Relaxed crystal structures

AlSiNSeF2 (Cmcm), relaxed in r2SCAN+rVV10:
{"group": "Cmcm", "cell": {"a": 3.167, "b": 30.065, "c": 3.521}, "sites": [["Al", "4c", 0, 0.0627, 0.25], ["Si", "4c", 0, 0.6523, 0.25], ["N", "4c", 0, 0.1223, 0.25], ["Se", "4c", 0, 0.2994, 0.25], ["F", "4c", 0, 0.5369, 0.25], ["F", "4c", 0, 0.9529, 0.25]]}

AlSiNSeF2 (Cc), relaxed in r2SCAN+rVV10:
{"group": "Cc", "cell": {"a": 4.913, "b": 27.128, "c": 5.376, "beta": 91.04}, "sites": [["Si", "4a", 0.28, 0.0256, 0.155], ["Si", "4a", 0.7803, 0.0251, 0.8447], ["N", "4a", 0.6239, 0.0128, 0.1242], ["N", "4a", 0.1232, 0.0108, 0.875], ["Se", "4a", 0.1903, 0.1039, 0.2676], ["Se", "4a", 0.7451, 0.1039, 0.7107], ["Al", "4a", 0.4752, 0.1413, -0.0053], ["Al", "4a", 0.7276, 0.25, 0.2432], ["F", "4a", 0.6491, 0.1866, 0.1816], ["F", "4a", 0.3069, 0.1868, 0.8055], ["F", "4a", 0.4778, 0.2669, -0.0067], ["F", "4a", 0.4777, 0.252, 0.4933]]}

AlSiNSeF2 (P21/c), relaxed in r2SCAN+rVV10:
{"group": "P2_1/c", "cell": {"a": 4.891, "b": 25.066, "c": 5.357, "beta": 92.61}, "sites": [["Si", "4e", 0.7829, 0.2227, 0.1291], ["Si", "4e", 0.283, 0.2223, 0.8216], ["N", "4e", 0.1259, 0.2383, 0.0942], ["N", "4e", 0.6279, 0.2347, 0.8385], ["Se", "4e", 0.6828, 0.1417, 0.2647], ["Se", "4e", 0.1728, 0.1357, 0.7357], ["Al", "4e", 0.9549, 0.0809, 0.0432], ["Al", "4e", 0.3763, 0.0465, 0.6192], ["F", "4e", 0.1376, 0.0307, 0.8604], ["F", "4e", 0.6401, 0.0285, 0.4062], ["F", "4e", 0.1507, 0.0544, 0.3248], ["F", "4e", 0.6524, 0.0524, 0.862]]}

AlSiNSeF2 (Pm), relaxed in r2SCAN+rVV10:
{"group": "Pm", "cell": {"a": 4.905, "b": 27.528, "c": 5.376, "beta": 90.77}, "sites": [["Se", "1a", 0.15, 0, 0.785], ["Se", "1a", 0.6489, 0, 0.2121], ["Si", "2c", 0.2986, 0.073, 0.6514], ["Si", "2c", 0.797, 0.0731, 0.3492], ["N", "2c", 0.6412, 0.0865, 0.6278], ["N", "2c", 0.1404, 0.0861, 0.371], ["N", "2c", 0.642, 0.1104, 0.127], ["N", "2c", 0.1425, 0.1097, 0.8714], ["Si", "2c", 0.297, 0.123, 0.1535], ["Si", "2c", 0.7981, 0.1235, 0.8479], ["Se", "2c", 0.206, 0.1993, 0.2784], ["Se", "2c", 0.7621, 0.2017, 0.7214], ["Al", "2c", 0.4891, 0.2376, 1.0075], ["F", "2c", 0.6609, 0.2822, 0.1959], ["F", "2c", 0.318, 0.2824, 0.8208], ["Al", "2c", 0.7389, 0.3447, 0.2577], ["Al", "2c", 0.2394, 0.3447, 0.7581], ["F", "2c", 0.4889, 0.3613, 1.0084], ["F", "2c", 0.9895, 0.3282, 0.5076], ["F", "2c", 0.4894, 0.3464, 0.5081], ["F", "2c", 0.9888, 0.3429, 1.0077], ["F", "2c", 0.1628, 0.4072, 0.6951], ["F", "2c", 0.8155, 0.4072, 0.3207], ["Al", "2c", 0.9891, 0.4513, 0.5078], ["Se", "1b", 0.7312, 0.5, 0.763], ["Se", "1b", 0.2469, 0.5, 0.2527]]}

SiNF (Pca21), no spin, relaxed in r2SCAN+rVV10:
{"group": "Pca2_1", "cell": {"a": 5.614, "b": 4.91, "c": 4.928}, "sites": [["Si", "4a", 0.3902, 0.1152, 0.28], ["N", "4a", 0.3695, 0.0242, 0.6157], ["F", "4a", 0.4057, 0.4371, 0.2598]]}

AlSiNSeF2 (C2), relaxed in r2SCAN+rVV10:
{"group": "C2", "cell": {"a": 27.054, "b": 4.917, "c": 10.745, "beta": 90.22}, "sites": [["Si", "4c", 0.2249, 0.28, 0.953], ["Si", "4c", 0.2247, 0.7827, 0.7966], ["Si", "4c", 0.2244, 0.7823, 0.297], ["Si", "4c", 0.2241, 0.2851, 0.4524], ["N", "4c", 0.2374, 0.6242, 0.9368], ["N", "4c", 0.2386, 0.1254, 0.8129], ["N", "4c", 0.2373, 0.1266, 0.3125], ["N", "4c", 0.2386, 0.6277, 0.4374], ["Se", "4c", 0.1469, 0.1898, 0.0141], ["Se", "4c", 0.1453, 0.7541, 0.7314], ["Se", "4c", 0.1465, 0.6899, 0.2345], ["Se", "4c", 0.1446, 0.2554, 0.5159], ["Al", "4c", 0.1091, 0.4771, 0.8753], ["Al", "4c", 0.1086, 0.975, 0.3727], ["Al", "2a", 0, 0.7127, 0], ["Al", "2b", 0, 0.7404, 0.5], ["Al", "4c", -0.0003, 0.2266, 0.2499], ["F", "4c", 0.0641, 0.6735, 0.9589], ["F", "4c", 0.064, 0.2843, 0.7898], ["F", "4c", 0.0635, 0.1698, 0.2877], ["F", "4c", 0.0636, 0.7804, 0.4569], ["F", "4c", 0.9854, 0.4706, 0.8718], ["F", "4c", 0.9949, 0.9707, 0.8778], ["F", "4c", 0.9849, 0.983, 0.3716], ["F", "4c", 0.9943, 0.4825, 0.3776]]}

AlSiNSeF2 (Cc), relaxed in r2SCAN+rVV10:
{"group": "Cc", "cell": {"a": 4.884, "b": 81.265, "c": 5.411, "beta": 89.55}, "sites": [["N", "4a", 0.6276, 0.004, 0.1157], ["N", "4a", 0.1268, 0.0041, 0.8665], ["Si", "4a", 0.2823, 0.0084, 0.1468], ["Si", "4a", 0.7819, 0.0086, 0.8361], ["Se", "4a", 0.2001, 0.0342, 0.2791], ["Se", "4a", 0.7331, 0.0349, 0.7047], ["Al", "4a", 0.4766, 0.0476, 1.0027], ["F", "4a", 0.7281, 0.0617, 0.1264], ["F", "4a", 0.2291, 0.0619, 0.8781], ["Al", "4a", 0.9755, 0.076, 0.9996], ["Se", "4a", 0.7005, 0.0891, 0.7207], ["Se", "4a", 0.2322, 0.0891, 0.292], ["Si", "4a", 0.7806, 0.1151, 0.8442], ["Si", "4a", 0.2791, 0.1152, 0.1546], ["N", "4a", 0.1252, 0.1196, 0.8753], ["N", "4a", 0.6243, 0.1197, 0.1239], ["N", "4a", 0.1248, 0.1279, 0.3748], ["N", "4a", 0.624, 0.1273, 0.624], ["Si", "4a", 0.7788, 0.132, 0.3447], ["Si", "4a", 0.2803, 0.1321, 0.6541], ["Se", "4a", 0.6841, 0.1581, 0.2299], ["Se", "4a", 0.2431, 0.1584, 0.7843], ["Al", "4a", 0.9712, 0.1709, 0.4997], ["F", "4a", 0.1347, 0.1858, 0.3013], ["F", "4a", 0.8108, 0.1859, 0.6984], ["Al", "4a", 0.2222, 0.207, 0.2515], ["Al", "4a", 0.7224, 0.207, 0.7487], ["F", "4a", 0.9722, 0.2119, 0.4997], ["F", "4a", 0.4725, 0.2025, 1.0003], ["F", "4a", 0.9725, 0.2089, 1], ["F", "4a", 0.4722, 0.2049, 0.5001], ["F", "4a", 0.3003, 0.2285, 0.2308], ["F", "4a", 0.6444, 0.2285, 0.7693], ["Al", "4a", 0.2224, 0.25, 0.25], ["F", "4a", 0.9724, 0.2462, 0.5001], ["F", "4a", 0.9724, 0.2475, 1.0001]]}

AlSiNSeF2 (P21/c), relaxed in r2SCAN+rVV10:
{"group": "P2_1/c", "cell": {"a": 5.38, "b": 4.914, "c": 27.12, "beta": 90.51}, "sites": [["Al", "2a", 0, 0, 0], ["Al", "2d", 0.5, 0.5, 0], ["Al", "4e", 0.754, 0.7508, 0.1084], ["Si", "4e", 0.9042, 0.5554, 0.2251], ["Si", "4e", 0.5944, 0.0584, 0.2243], ["N", "4e", 0.8739, 0.8997, 0.2375], ["N", "4e", 0.6247, 0.4007, 0.239], ["Se", "4e", 0.0257, 0.4654, 0.1476], ["Se", "4e", 0.4683, 0.0258, 0.1445], ["F", "4e", 0.9416, 0.9193, 0.0634], ["F", "4e", 0.5653, 0.5811, 0.0631], ["F", "4e", 0.7504, 0.7491, 0.9832], ["F", "4e", 0.2506, 0.751, 0.9977]]}

AlSiNSeF2 (Cc), relaxed in r2SCAN+rVV10:
{"group": "Cc", "cell": {"a": 4.948, "b": 26.588, "c": 5.377, "beta": 88.43}, "sites": [["Si", "4a", 0.28, 0.0259, 0.146], ["Si", "4a", 0.7824, 0.0251, 0.8322], ["N", "4a", 0.6206, 0.0111, 0.1138], ["N", "4a", 0.121, 0.0101, 0.873], ["Se", "4a", 0.1953, 0.1084, 0.1965], ["Se", "4a", 0.7843, 0.1085, 0.7607], ["Al", "4a", 0.484, 0.1388, 0.4838], ["Al", "4a", 0.7376, 0.2499, 0.2357], ["F", "4a", 0.6706, 0.1853, 0.3088], ["F", "4a", 0.3049, 0.1854, 0.6623], ["F", "4a", 0.4878, 0.267, 0.4858], ["F", "4a", 0.4877, 0.2492, -0.0144]]}
